Relaxed structures from a DFT study of HfCp2Cl2 adsorbed on bare Ru(0001)

They can include metastable forms and reference structures, such as a clean host or a free molecule. Learned potentials proposed many of the starting structures, and made any amorphous part.

A slab (C10Cl2H10HfRu64), relaxed in r2SCAN+rVV10 with the first 32 atoms held:
87
Lattice="10.788 0 0 -5.394 9.3427 0 0 0 27" pbc="T T F"
Ru 0 1.557 5
Ru 2.697 1.557 5
Ru 5.394 1.557 5
Ru 8.091 1.557 5
Ru -1.349 3.893 5
Ru 1.349 3.893 5
Ru 4.045 3.893 5
Ru 6.743 3.893 5
Ru -2.697 6.229 5
Ru 0 6.229 5
Ru 2.697 6.229 5
Ru 5.394 6.229 5
Ru -4.045 8.564 5
Ru -1.349 8.564 5
Ru 1.349 8.564 5
Ru 4.045 8.564 5
Ru 1.349 0.779 7.126
Ru 4.045 0.779 7.126
Ru 6.743 0.779 7.126
Ru 9.44 0.779 7.126
Ru 0 3.114 7.126
Ru 2.697 3.114 7.126
Ru 5.394 3.114 7.126
Ru 8.091 3.114 7.126
Ru -1.349 5.45 7.126
Ru 1.349 5.45 7.126
Ru 4.045 5.45 7.126
Ru 6.743 5.45 7.126
Ru -2.697 7.786 7.126
Ru 0 7.786 7.126
Ru 2.697 7.786 7.126
Ru 5.394 7.786 7.126
Ru 0.007 1.565 9.229
Ru 5.407 1.555 9.243
Ru -1.342 3.887 9.245
Ru 1.357 3.89 9.223
Ru -2.693 6.224 9.249
Ru 0.008 6.222 9.238
Ru -4.027 8.557 9.248
Ru -1.345 8.558 9.24
Ru 1.359 8.561 9.248
Ru 4.045 8.557 9.245
Ru 2.706 1.554 9.257
Ru 8.095 1.555 9.258
Ru 4.06 3.886 9.253
Ru 6.747 3.888 9.25
Ru 2.709 6.226 9.251
Ru 5.403 6.221 9.265
Ru 6.72 0.75 11.285
Ru 1.351 0.774 11.306
Ru 4.071 0.783 11.291
Ru 9.454 0.761 11.297
Ru 0.026 3.097 11.294
Ru 2.707 3.11 11.29
Ru 5.364 3.109 11.298
Ru 4.072 5.439 11.291
Ru -1.319 5.476 11.316
Ru 1.339 5.463 11.315
Ru 6.724 5.462 11.29
Ru 5.398 7.739 11.283
Ru -2.689 7.775 11.288
Ru 0.002 7.828 11.284
Ru 2.694 7.779 11.287
Ru 8.108 3.113 11.362
H 7.219 3.076 13.064
Cl -0.063 0.365 13.406
Cl 0.013 5.548 13.449
C 8.052 3.049 13.829
H 2.854 4.099 13.835
H 2.66 1.438 13.957
Hf -0.172 2.981 14.125
H 8.158 0.872 14.276
H -2.548 5.204 14.334
C 8.344 1.885 14.597
C 2.197 2.135 14.642
C 2.292 3.535 14.57
C -2.402 4.176 14.628
C 1.534 4.081 15.641
C 1.374 1.805 15.749
C 8.9 2.291 15.819
C -1.859 3.717 15.836
H 1.421 5.131 15.863
H 1.111 0.807 16.065
C 1.005 3.009 16.386
H 9.227 1.636 16.612
H -1.511 4.341 16.645
H 0.404 3.093 17.277

A slab (C10Cl2H10HfRu64), relaxed in r2SCAN+rVV10 with the first 32 atoms held:
87
Lattice="10.788 0 0 -5.394 9.3427 0 0 0 27" pbc="T T F"
Ru 0 1.557 5
Ru 2.697 1.557 5
Ru 5.394 1.557 5
Ru 8.091 1.557 5
Ru -1.349 3.893 5
Ru 1.349 3.893 5
Ru 4.045 3.893 5
Ru 6.743 3.893 5
Ru -2.697 6.229 5
Ru 0 6.229 5
Ru 2.697 6.229 5
Ru 5.394 6.229 5
Ru -4.045 8.564 5
Ru -1.349 8.564 5
Ru 1.349 8.564 5
Ru 4.045 8.564 5
Ru 1.349 0.779 7.126
Ru 4.045 0.779 7.126
Ru 6.743 0.779 7.126
Ru 9.44 0.779 7.126
Ru 0 3.114 7.126
Ru 2.697 3.114 7.126
Ru 5.394 3.114 7.126
Ru 8.091 3.114 7.126
Ru -1.349 5.45 7.126
Ru 1.349 5.45 7.126
Ru 4.045 5.45 7.126
Ru 6.743 5.45 7.126
Ru -2.697 7.786 7.126
Ru 0 7.786 7.126
Ru 2.697 7.786 7.126
Ru 5.394 7.786 7.126
Ru 0.021 1.543 9.223
Ru 5.411 1.56 9.219
Ru 4.052 3.882 9.244
Ru 6.743 3.893 9.248
Ru -2.68 6.215 9.242
Ru 2.699 6.224 9.238
Ru 5.404 6.23 9.244
Ru -4.032 8.572 9.242
Ru 1.361 8.56 9.242
Ru 2.699 1.549 9.27
Ru 8.1 1.553 9.254
Ru -1.348 3.901 9.253
Ru 1.361 3.89 9.268
Ru 0.007 6.221 9.261
Ru -1.354 8.556 9.256
Ru 4.049 8.557 9.251
Ru 1.364 0.777 11.338
Ru 4.076 0.761 11.318
Ru 6.743 0.778 11.28
Ru 9.463 0.775 11.302
Ru -0.015 3.107 11.297
Ru 8.093 3.124 11.303
Ru 5.412 3.15 11.273
Ru 6.715 5.417 11.271
Ru -1.32 5.456 11.292
Ru 1.346 5.481 11.286
Ru 4.078 5.482 11.283
Ru 2.708 7.743 11.288
Ru 0.028 7.754 11.304
Ru 5.372 7.783 11.274
Ru 2.716 3.104 11.364
Ru -2.714 7.77 11.372
H 2.728 4.122 13.021
H -3.025 6.764 13.053
Cl 9.317 2.305 13.268
Cl 5.347 0.113 13.362
H 5.495 8.2 13.646
Hf 2.75 0.724 13.796
C 2.822 3.262 13.755
C -3.114 7.624 13.778
H 5.029 3.032 13.958
C -4.345 8.239 14.173
C 4.038 2.87 14.367
H 0.71 3.083 14.45
C 1.755 2.884 14.625
C -2.184 7.814 14.842
H -1.175 7.433 14.856
C -4.145 8.842 15.423
C 3.733 2.215 15.575
C 2.323 2.268 15.752
C -2.809 8.572 15.84
H 0.502 0.049 15.975
H 4.449 1.792 16.264
H 1.784 1.897 16.609
H -2.36 8.889 16.77

A slab (C10Cl2H10HfRu64), relaxed in r2SCAN+rVV10 with the first 32 atoms held:
87
Lattice="10.788 0 0 -5.394 9.3427 0 0 0 27" pbc="T T F"
Ru 0 1.557 5
Ru 2.697 1.557 5
Ru 5.394 1.557 5
Ru 8.091 1.557 5
Ru -1.349 3.893 5
Ru 1.349 3.893 5
Ru 4.045 3.893 5
Ru 6.743 3.893 5
Ru -2.697 6.229 5
Ru 0 6.229 5
Ru 2.697 6.229 5
Ru 5.394 6.229 5
Ru -4.045 8.564 5
Ru -1.349 8.564 5
Ru 1.349 8.564 5
Ru 4.045 8.564 5
Ru 1.349 0.779 7.126
Ru 4.045 0.779 7.126
Ru 6.743 0.779 7.126
Ru 9.44 0.779 7.126
Ru 0 3.114 7.126
Ru 2.697 3.114 7.126
Ru 5.394 3.114 7.126
Ru 8.091 3.114 7.126
Ru -1.349 5.45 7.126
Ru 1.349 5.45 7.126
Ru 4.045 5.45 7.126
Ru 6.743 5.45 7.126
Ru -2.697 7.786 7.126
Ru 0 7.786 7.126
Ru 2.697 7.786 7.126
Ru 5.394 7.786 7.126
Ru 0.015 1.549 9.236
Ru 2.702 1.548 9.241
Ru 8.093 1.554 9.24
Ru -1.344 3.893 9.24
Ru 1.354 3.887 9.246
Ru 0.008 6.221 9.236
Ru -4.035 8.565 9.241
Ru -1.346 8.563 9.243
Ru 1.359 8.561 9.236
Ru 4.053 8.563 9.246
Ru 5.403 1.549 9.255
Ru 4.055 3.889 9.257
Ru 6.749 3.889 9.258
Ru -2.685 6.226 9.255
Ru 2.702 6.226 9.253
Ru 5.403 6.223 9.257
Ru 4.072 0.766 11.291
Ru 6.709 0.763 11.291
Ru 9.435 0.752 11.323
Ru 0.021 3.132 11.323
Ru 2.737 3.125 11.281
Ru 5.407 3.105 11.3
Ru 8.053 3.136 11.293
Ru 4.047 5.449 11.295
Ru 6.757 5.444 11.3
Ru -1.352 5.487 11.291
Ru 1.36 5.471 11.288
Ru 5.405 7.746 11.281
Ru -2.672 7.77 11.291
Ru 0.007 7.782 11.299
Ru 2.684 7.766 11.288
Ru 1.362 0.771 11.431
C -1.067 2.171 13.305
C 0.522 0.42 13.513
C 9.86 0.714 13.476
C 1.245 1.675 13.512
H 8.797 2.703 13.506
C 0.263 2.783 13.476
H 9.088 0.05 13.853
H 2.242 1.802 13.909
H 0.45 3.783 13.853
H -4.481 8.838 13.91
H 7.354 1.974 15.15
H -2.089 4.315 15.151
Hf -0.31 1.735 15.649
C 8.062 2.303 15.899
C -2.017 3.538 15.9
Cl 1.728 2.627 16.489
Cl 5.335 8.866 16.487
C 8.43 1.592 17.059
C -1.217 3.577 17.06
H 8.087 0.607 17.334
H -0.539 4.369 17.335
C 9.379 2.367 17.768
H -0.903 2.076 18.675

A slab (C10Cl2H10HfRu64), relaxed in r2SCAN+rVV10 with the first 32 atoms held:
87
Lattice="10.788 0 0 -5.394 9.3427 0 0 0 27" pbc="T T F"
Ru 0 1.557 5
Ru 2.697 1.557 5
Ru 5.394 1.557 5
Ru 8.091 1.557 5
Ru -1.349 3.893 5
Ru 1.349 3.893 5
Ru 4.045 3.893 5
Ru 6.743 3.893 5
Ru -2.697 6.229 5
Ru 0 6.229 5
Ru 2.697 6.229 5
Ru 5.394 6.229 5
Ru -4.045 8.564 5
Ru -1.349 8.564 5
Ru 1.349 8.564 5
Ru 4.045 8.564 5
Ru 1.349 0.779 7.126
Ru 4.045 0.779 7.126
Ru 6.743 0.779 7.126
Ru 9.44 0.779 7.126
Ru 0 3.114 7.126
Ru 2.697 3.114 7.126
Ru 5.394 3.114 7.126
Ru 8.091 3.114 7.126
Ru -1.349 5.45 7.126
Ru 1.349 5.45 7.126
Ru 4.045 5.45 7.126
Ru 6.743 5.45 7.126
Ru -2.697 7.786 7.126
Ru 0 7.786 7.126
Ru 2.697 7.786 7.126
Ru 5.394 7.786 7.126
Ru 2.708 1.563 9.246
Ru 8.101 1.555 9.249
Ru 4.055 3.886 9.247
Ru 6.75 3.884 9.244
Ru 0.006 6.221 9.226
Ru 2.699 6.227 9.237
Ru 5.401 6.229 9.241
Ru -4.044 8.55 9.248
Ru -1.33 8.554 9.228
Ru 1.356 8.562 9.244
Ru 0.005 1.553 9.266
Ru 5.404 1.557 9.259
Ru -1.344 3.885 9.251
Ru 1.356 3.883 9.255
Ru -2.692 6.222 9.257
Ru 4.056 8.565 9.254
Ru 1.317 0.798 11.284
Ru 4.032 0.773 11.297
Ru 9.467 0.792 11.292
Ru -0.012 3.096 11.294
Ru 2.705 3.12 11.287
Ru 5.392 3.15 11.285
Ru 8.113 3.145 11.298
Ru -1.349 5.445 11.29
Ru 4.085 5.433 11.283
Ru 6.736 5.424 11.293
Ru 1.371 5.453 11.318
Ru 2.711 7.749 11.316
Ru -2.691 7.786 11.307
Ru -0.017 7.772 11.294
Ru 5.39 7.781 11.29
Ru 6.741 0.765 11.36
H 7.148 1.555 13.063
Cl -2.347 9.205 13.407
Cl 2.116 6.554 13.451
C 6.71 0.846 13.828
H -0.54 4.812 13.845
H -2.76 6.296 13.953
Hf -0.021 7.995 14.124
H 4.769 1.837 14.272
H 3.091 8.952 14.334
C 5.555 1.171 14.594
C -0.757 5.581 14.577
C -1.928 6.355 14.64
C 2.126 9.336 14.627
C 0.088 5.974 15.65
C -1.813 7.238 15.745
C 5.628 0.486 15.815
C 1.457 9.093 15.834
H 1.056 5.556 15.877
H -2.551 7.961 16.056
C -0.586 6.967 16.388
H 4.896 0.528 16.607
H 1.823 8.481 16.643
H -0.22 7.452 17.278

A slab (C10Cl2H10HfRu64), relaxed in r2SCAN+rVV10 with the first 32 atoms held:
87
Lattice="10.788 0 0 -5.394 9.3427 0 0 0 27" pbc="T T F"
Ru 0 1.557 5
Ru 2.697 1.557 5
Ru 5.394 1.557 5
Ru 8.091 1.557 5
Ru -1.349 3.893 5
Ru 1.349 3.893 5
Ru 4.045 3.893 5
Ru 6.743 3.893 5
Ru -2.697 6.229 5
Ru 0 6.229 5
Ru 2.697 6.229 5
Ru 5.394 6.229 5
Ru -4.045 8.564 5
Ru -1.349 8.564 5
Ru 1.349 8.564 5
Ru 4.045 8.564 5
Ru 1.349 0.779 7.126
Ru 4.045 0.779 7.126
Ru 6.743 0.779 7.126
Ru 9.44 0.779 7.126
Ru 0 3.114 7.126
Ru 2.697 3.114 7.126
Ru 5.394 3.114 7.126
Ru 8.091 3.114 7.126
Ru -1.349 5.45 7.126
Ru 1.349 5.45 7.126
Ru 4.045 5.45 7.126
Ru 6.743 5.45 7.126
Ru -2.697 7.786 7.126
Ru 0 7.786 7.126
Ru 2.697 7.786 7.126
Ru 5.394 7.786 7.126
Ru 0.022 1.551 9.242
Ru 5.398 1.556 9.243
Ru 8.103 1.551 9.245
Ru -1.346 3.9 9.241
Ru 4.062 3.891 9.215
Ru 2.707 6.229 9.244
Ru -4.041 8.576 9.226
Ru 1.351 8.556 9.239
Ru 2.698 1.55 9.272
Ru 1.345 3.881 9.256
Ru 6.75 3.879 9.251
Ru -2.682 6.212 9.252
Ru 0.007 6.225 9.258
Ru 5.404 6.229 9.253
Ru -1.338 8.565 9.269
Ru 4.051 8.56 9.251
Ru 1.359 0.791 11.339
Ru 6.786 0.782 11.284
Ru 9.427 0.752 11.274
Ru 2.702 3.142 11.314
Ru 5.434 3.107 11.273
Ru 8.056 3.099 11.271
Ru 4.053 5.442 11.277
Ru 6.756 5.438 11.301
Ru -1.327 5.467 11.29
Ru 1.341 5.483 11.31
Ru -2.706 7.766 11.297
Ru 0.031 7.759 11.286
Ru 2.672 7.813 11.288
Ru 5.411 7.802 11.306
Ru 4.051 0.791 11.365
Ru -0.018 3.098 11.372
H 4.936 0.304 13.022
H -1.048 3.344 13.051
Cl 6.649 6.917 13.27
Cl 2.766 4.583 13.36
H 9.853 0.661 13.642
C 4.236 0.82 13.753
Hf 2.001 2.027 13.794
C -0.348 2.837 13.777
H 5.142 2.846 13.947
C -0.428 1.463 14.171
C 4.505 2.071 14.359
H -2.369 8.425 14.457
C 3.376 0.088 14.628
C 0.279 3.547 14.842
H 0.452 4.612 14.858
C 0.192 1.335 15.422
C 3.787 2.139 15.568
C 3.13 0.892 15.753
C 0.623 2.627 15.841
H 0.296 0.413 15.973
H 3.78 2.974 16.254
H 2.541 0.614 16.612
H 1.12 2.858 16.771

A slab (C10Cl2H10HfRu64), relaxed in r2SCAN+rVV10 with the first 32 atoms held:
87
Lattice="10.788 0 0 -5.394 9.3427 0 0 0 27" pbc="T T F"
Ru 0 1.557 5
Ru 2.697 1.557 5
Ru 5.394 1.557 5
Ru 8.091 1.557 5
Ru -1.349 3.893 5
Ru 1.349 3.893 5
Ru 4.045 3.893 5
Ru 6.743 3.893 5
Ru -2.697 6.229 5
Ru 0 6.229 5
Ru 2.697 6.229 5
Ru 5.394 6.229 5
Ru -4.045 8.564 5
Ru -1.349 8.564 5
Ru 1.349 8.564 5
Ru 4.045 8.564 5
Ru 1.349 0.779 7.126
Ru 4.045 0.779 7.126
Ru 6.743 0.779 7.126
Ru 9.44 0.779 7.126
Ru 0 3.114 7.126
Ru 2.697 3.114 7.126
Ru 5.394 3.114 7.126
Ru 8.091 3.114 7.126
Ru -1.349 5.45 7.126
Ru 1.349 5.45 7.126
Ru 4.045 5.45 7.126
Ru 6.743 5.45 7.126
Ru -2.697 7.786 7.126
Ru 0 7.786 7.126
Ru 2.697 7.786 7.126
Ru 5.394 7.786 7.126
Ru 8.097 1.547 9.24
Ru 0.016 1.555 9.236
Ru 2.7 1.555 9.243
Ru -1.341 3.899 9.245
Ru 4.049 3.884 9.25
Ru 0.012 6.224 9.237
Ru 2.697 6.218 9.243
Ru 5.408 6.221 9.239
Ru -4.035 8.562 9.233
Ru -1.337 8.559 9.249
Ru 1.349 8.564 9.245
Ru 4.052 8.563 9.25
Ru 5.409 1.556 9.255
Ru 1.361 3.881 9.271
Ru 6.748 3.887 9.265
Ru -2.69 6.218 9.251
Ru 1.325 0.753 11.288
Ru 4.077 0.764 11.296
Ru 6.745 0.79 11.287
Ru 9.442 0.786 11.286
Ru 5.437 3.127 11.293
Ru 8.063 3.115 11.277
Ru 6.772 5.414 11.286
Ru -1.34 5.465 11.284
Ru 1.311 5.471 11.285
Ru 4.064 5.466 11.287
Ru -2.69 7.805 11.344
Ru 0.029 7.76 11.274
Ru 2.686 7.782 11.308
Ru 5.39 7.791 11.295
Ru -0.003 3.113 11.356
Ru 2.727 3.113 11.355
H -0.88 3.508 13.038
H -2.316 7.403 13.139
Cl 4.051 7.019 13.264
H 4.794 0.149 13.592
H 9.235 0.925 13.619
Cl 3.363 3.197 13.73
C -0.336 2.818 13.753
C -2.512 8.334 13.76
Hf 1.717 1.3 13.859
C -0.811 1.528 14.143
C -1.516 9.276 14.14
C 0.474 3.313 14.804
H 0.972 4.27 14.803
H -4.369 7.68 14.8
C -3.49 8.308 14.793
C 3.523 0.47 15.4
C -0.266 1.228 15.401
C 0.54 2.332 15.809
C -3.061 9.182 15.817
H 4.081 1.212 15.949
H 10.337 0.326 15.963
H 1.083 2.415 16.738
H 1.826 0.01 16.754

A slab (C10Cl2H10HfRu64), relaxed in rev-vdW-DF2 with the first 32 atoms held:
87
Lattice="10.8452 0 0 -5.4226 9.3922 0 0 0 27.1431" pbc="T T F"
Ru 0 1.565 5.026
Ru 2.711 1.565 5.026
Ru 5.423 1.565 5.026
Ru 8.134 1.565 5.026
Ru -1.356 3.914 5.026
Ru 1.356 3.914 5.026
Ru 4.066 3.914 5.026
Ru 6.779 3.914 5.026
Ru -2.711 6.262 5.026
Ru 0 6.262 5.026
Ru 2.711 6.262 5.026
Ru 5.423 6.262 5.026
Ru -4.066 8.609 5.026
Ru -1.356 8.609 5.026
Ru 1.356 8.609 5.026
Ru 4.066 8.609 5.026
Ru 1.356 0.783 7.164
Ru 4.066 0.783 7.164
Ru 6.779 0.783 7.164
Ru 9.49 0.783 7.164
Ru 0 3.131 7.164
Ru 2.711 3.131 7.164
Ru 5.423 3.131 7.164
Ru 8.134 3.131 7.164
Ru -1.356 5.479 7.164
Ru 1.356 5.479 7.164
Ru 4.066 5.479 7.164
Ru 6.779 5.479 7.164
Ru -2.711 7.827 7.164
Ru 0 7.827 7.164
Ru 2.711 7.827 7.164
Ru 5.423 7.827 7.164
Ru 0.006 1.574 9.278
Ru 2.718 1.563 9.303
Ru 5.435 1.564 9.29
Ru 8.137 1.564 9.306
Ru -1.349 3.907 9.294
Ru 1.362 3.911 9.272
Ru 4.08 3.907 9.299
Ru 6.781 3.909 9.298
Ru -2.708 6.258 9.297
Ru 0.007 6.256 9.286
Ru 2.721 6.26 9.301
Ru 5.43 6.255 9.31
Ru -4.05 8.604 9.296
Ru -1.353 8.603 9.287
Ru 1.365 8.607 9.294
Ru 4.065 8.603 9.293
Ru 6.755 0.754 11.346
Ru 2.72 3.127 11.348
Ru 5.426 7.775 11.341
Ru 0.001 7.874 11.345
Ru 1.359 0.782 11.37
Ru 4.089 0.786 11.353
Ru 9.503 0.768 11.36
Ru 0.027 3.116 11.358
Ru 5.391 3.125 11.359
Ru 8.153 3.131 11.426
Ru -1.332 5.507 11.376
Ru 1.349 5.492 11.377
Ru 4.089 5.469 11.352
Ru 6.759 5.493 11.35
Ru -2.704 7.818 11.35
Ru 2.709 7.822 11.35
H 7.239 3.099 13.123
Cl -0.062 0.425 13.474
Cl -0.002 5.572 13.506
C 8.092 3.074 13.883
H 2.817 4.187 13.953
H 2.669 1.512 14.054
Hf -0.196 3.013 14.212
H 8.19 0.886 14.338
H -2.579 5.242 14.394
C 8.376 1.907 14.661
C 2.184 2.2 14.746
C 2.257 3.607 14.687
C -2.429 4.207 14.69
C 1.353 1.845 15.846
C 1.476 4.133 15.758
C 8.917 2.317 15.895
C -1.902 3.748 15.912
H 1.343 5.187 15.991
H 1.104 0.833 16.157
C 0.956 3.042 16.492
H 9.231 1.658 16.7
H -1.569 4.378 16.733
H 0.345 3.109 17.387

A slab (C10Cl2H10HfRu64), relaxed in vdW-DF2 with the first 32 atoms held:
87
Lattice="11.1785 0 0 -5.5893 9.6809 0 0 0 27.9774" pbc="T T F"
Ru 0 1.613 5.181
Ru 2.795 1.613 5.181
Ru 5.589 1.613 5.181
Ru 8.384 1.613 5.181
Ru -1.398 4.034 5.181
Ru 1.398 4.034 5.181
Ru 4.191 4.034 5.181
Ru 6.987 4.034 5.181
Ru -2.795 6.455 5.181
Ru 0 6.455 5.181
Ru 2.795 6.455 5.181
Ru 5.589 6.455 5.181
Ru -4.191 8.874 5.181
Ru -1.398 8.874 5.181
Ru 1.398 8.874 5.181
Ru 4.191 8.874 5.181
Ru 1.398 0.807 7.384
Ru 4.191 0.807 7.384
Ru 6.987 0.807 7.384
Ru 9.782 0.807 7.384
Ru 0 3.227 7.384
Ru 2.795 3.227 7.384
Ru 5.589 3.227 7.384
Ru 8.384 3.227 7.384
Ru -1.398 5.647 7.384
Ru 1.398 5.647 7.384
Ru 4.191 5.647 7.384
Ru 6.987 5.647 7.384
Ru -2.795 8.068 7.384
Ru 0 8.068 7.384
Ru 2.795 8.068 7.384
Ru 5.589 8.068 7.384
Ru 0.006 1.619 9.585
Ru 2.8 1.61 9.579
Ru 5.596 1.61 9.578
Ru 8.389 1.618 9.588
Ru -1.39 4.024 9.578
Ru 1.402 4.032 9.569
Ru 4.199 4.029 9.576
Ru 6.995 4.031 9.569
Ru -2.783 6.451 9.586
Ru 0.001 6.451 9.586
Ru 2.8 6.455 9.586
Ru 5.596 6.455 9.587
Ru -4.184 8.869 9.578
Ru -1.39 8.868 9.574
Ru 1.404 8.869 9.578
Ru 4.198 8.873 9.585
Ru 1.437 0.811 11.689
Ru 4.194 0.796 11.707
Ru 6.954 0.812 11.692
Ru 0.002 3.227 11.71
Ru 2.803 3.229 11.697
Ru 5.589 3.225 11.699
Ru 8.389 3.222 11.708
Ru 1.43 5.649 11.693
Ru 4.194 5.645 11.705
Ru 6.962 5.652 11.692
Ru 2.784 8.034 11.699
Ru 5.608 8.034 11.697
Ru -2.812 8.096 11.699
Ru 0.025 8.097 11.701
Ru 9.785 0.816 11.752
Ru -1.393 5.636 11.76
Cl 9.838 0.787 14.321
Cl -1.389 5.651 14.333
H 1.671 2.234 14.468
H 6.837 4.339 14.546
H 7.001 1.679 14.793
H 1.418 4.867 14.881
C 1.215 2.698 15.328
Hf -1.354 3.217 15.304
C 7.275 3.808 15.376
C 7.358 2.402 15.51
C 1.089 4.09 15.552
C 0.642 2.015 16.444
C 7.877 4.4 16.528
H 0.589 0.947 16.568
C 8.029 2.11 16.735
H 7.967 5.457 16.72
C 0.412 4.282 16.792
H 8.244 1.125 17.12
H 0.169 5.233 17.241
C 0.165 2.991 17.354
C 8.319 3.352 17.375
H -0.277 2.789 18.315
H 8.772 3.478 18.344

A slab (C10Cl2H10HfRu64), relaxed in rev-vdW-DF2 with the first 32 atoms held:
87
Lattice="10.8452 0 0 -5.4226 9.3922 0 0 0 27.1431" pbc="T T F"
Ru 0 1.565 5.026
Ru 2.711 1.565 5.026
Ru 5.423 1.565 5.026
Ru 8.134 1.565 5.026
Ru -1.356 3.914 5.026
Ru 1.356 3.914 5.026
Ru 4.066 3.914 5.026
Ru 6.779 3.914 5.026
Ru -2.711 6.262 5.026
Ru 0 6.262 5.026
Ru 2.711 6.262 5.026
Ru 5.423 6.262 5.026
Ru -4.066 8.609 5.026
Ru -1.356 8.609 5.026
Ru 1.356 8.609 5.026
Ru 4.066 8.609 5.026
Ru 1.356 0.783 7.164
Ru 4.066 0.783 7.164
Ru 6.779 0.783 7.164
Ru 9.49 0.783 7.164
Ru 0 3.131 7.164
Ru 2.711 3.131 7.164
Ru 5.423 3.131 7.164
Ru 8.134 3.131 7.164
Ru -1.356 5.479 7.164
Ru 1.356 5.479 7.164
Ru 4.066 5.479 7.164
Ru 6.779 5.479 7.164
Ru -2.711 7.827 7.164
Ru 0 7.827 7.164
Ru 2.711 7.827 7.164
Ru 5.423 7.827 7.164
Ru 0.014 1.563 9.284
Ru 2.713 1.564 9.289
Ru 5.435 1.564 9.302
Ru 8.139 1.556 9.286
Ru -1.35 3.92 9.294
Ru 1.367 3.903 9.318
Ru 4.069 3.906 9.298
Ru 6.782 3.909 9.311
Ru -2.705 6.252 9.299
Ru 0.011 6.256 9.284
Ru 2.709 6.251 9.291
Ru 5.435 6.254 9.288
Ru -4.058 8.607 9.282
Ru -1.346 8.606 9.297
Ru 1.355 8.611 9.293
Ru 4.073 8.61 9.296
Ru 1.332 0.759 11.348
Ru 6.78 0.793 11.348
Ru 9.488 0.791 11.344
Ru 8.106 3.129 11.339
Ru 6.807 5.445 11.349
Ru -1.348 5.494 11.346
Ru 1.317 5.5 11.348
Ru 4.083 5.493 11.349
Ru 0.029 7.802 11.335
Ru 4.095 0.77 11.356
Ru 0 3.128 11.419
Ru 2.738 3.128 11.416
Ru 5.465 3.143 11.355
Ru -2.707 7.849 11.409
Ru 2.697 7.826 11.368
Ru 5.419 7.832 11.356
H -0.867 3.546 13.108
H -2.315 7.425 13.2
Cl 4.067 7.049 13.317
H 4.821 0.127 13.687
H 9.302 0.96 13.707
C -0.298 2.847 13.812
Cl 3.417 3.184 13.79
C -2.535 8.373 13.81
Hf 1.74 1.306 13.929
C -0.788 1.564 14.226
C -1.534 9.306 14.222
H 1.037 4.307 14.844
H -4.422 7.718 14.823
C -3.533 8.344 14.835
C 0.527 3.347 14.857
C 3.517 0.441 15.486
C -0.239 1.273 15.489
C 0.587 2.376 15.879
C -3.111 9.204 15.879
H 10.405 0.378 16.071
H 4.08 1.174 16.059
H 1.137 2.466 16.813
H -3.629 9.363 16.821

A slab (C10Cl2H10HfRu64), relaxed in vdW-DF2 with the first 32 atoms held:
87
Lattice="11.1785 0 0 -5.5893 9.6809 0 0 0 27.9774" pbc="T T F"
Ru 0 1.613 5.181
Ru 2.795 1.613 5.181
Ru 5.589 1.613 5.181
Ru 8.384 1.613 5.181
Ru -1.398 4.034 5.181
Ru 1.398 4.034 5.181
Ru 4.191 4.034 5.181
Ru 6.987 4.034 5.181
Ru -2.795 6.455 5.181
Ru 0 6.455 5.181
Ru 2.795 6.455 5.181
Ru 5.589 6.455 5.181
Ru -4.191 8.874 5.181
Ru -1.398 8.874 5.181
Ru 1.398 8.874 5.181
Ru 4.191 8.874 5.181
Ru 1.398 0.807 7.384
Ru 4.191 0.807 7.384
Ru 6.987 0.807 7.384
Ru 9.782 0.807 7.384
Ru 0 3.227 7.384
Ru 2.795 3.227 7.384
Ru 5.589 3.227 7.384
Ru 8.384 3.227 7.384
Ru -1.398 5.647 7.384
Ru 1.398 5.647 7.384
Ru 4.191 5.647 7.384
Ru 6.987 5.647 7.384
Ru -2.795 8.068 7.384
Ru 0 8.068 7.384
Ru 2.795 8.068 7.384
Ru 5.589 8.068 7.384
Ru 0.022 1.6 9.576
Ru 2.784 1.609 9.591
Ru 5.602 1.612 9.582
Ru 8.386 1.604 9.571
Ru -1.394 4.039 9.574
Ru 1.41 4.026 9.598
Ru 4.193 4.028 9.6
Ru 6.99 4.03 9.582
Ru -2.788 6.443 9.579
Ru 0.013 6.448 9.571
Ru 2.794 6.443 9.575
Ru 5.598 6.446 9.579
Ru -4.191 8.886 9.582
Ru -1.388 8.873 9.58
Ru 1.399 8.874 9.583
Ru 4.2 8.876 9.578
Ru 4.219 0.788 11.687
Ru 6.976 0.816 11.7
Ru 9.782 0.829 11.686
Ru -0.004 3.23 11.696
Ru 5.638 3.224 11.692
Ru 8.367 3.226 11.682
Ru 7.022 5.614 11.691
Ru -1.391 5.653 11.691
Ru 1.347 5.657 11.694
Ru 4.21 5.654 11.703
Ru -2.787 8.068 11.688
Ru 0.009 8.057 11.687
Ru 2.777 8.07 11.713
Ru 5.597 8.073 11.713
Ru 1.373 0.789 11.813
Ru 2.803 3.214 11.774
Cl 4.203 7.267 13.801
H -2.513 7.949 13.925
H -0.82 3.496 13.953
H 9.507 0.946 14.299
Cl 3.129 3.23 14.399
H 4.753 0.288 14.554
Hf 1.602 1.225 14.687
C -2.625 8.647 14.745
C -0.529 2.825 14.751
C 10.187 1.489 14.941
C -1.71 9.667 15.111
C -3.632 8.559 15.748
H -4.459 7.864 15.75
C 0.26 3.187 15.871
H 0.756 4.133 16.014
C -0.481 1.025 16.181
C 3.457 0.514 16.367
H 10.496 0.062 16.62
C 0.296 2.081 16.757
C -3.291 9.484 16.773
H 3.948 1.302 16.918
H 0.795 2.06 17.712
H -3.83 9.627 17.694
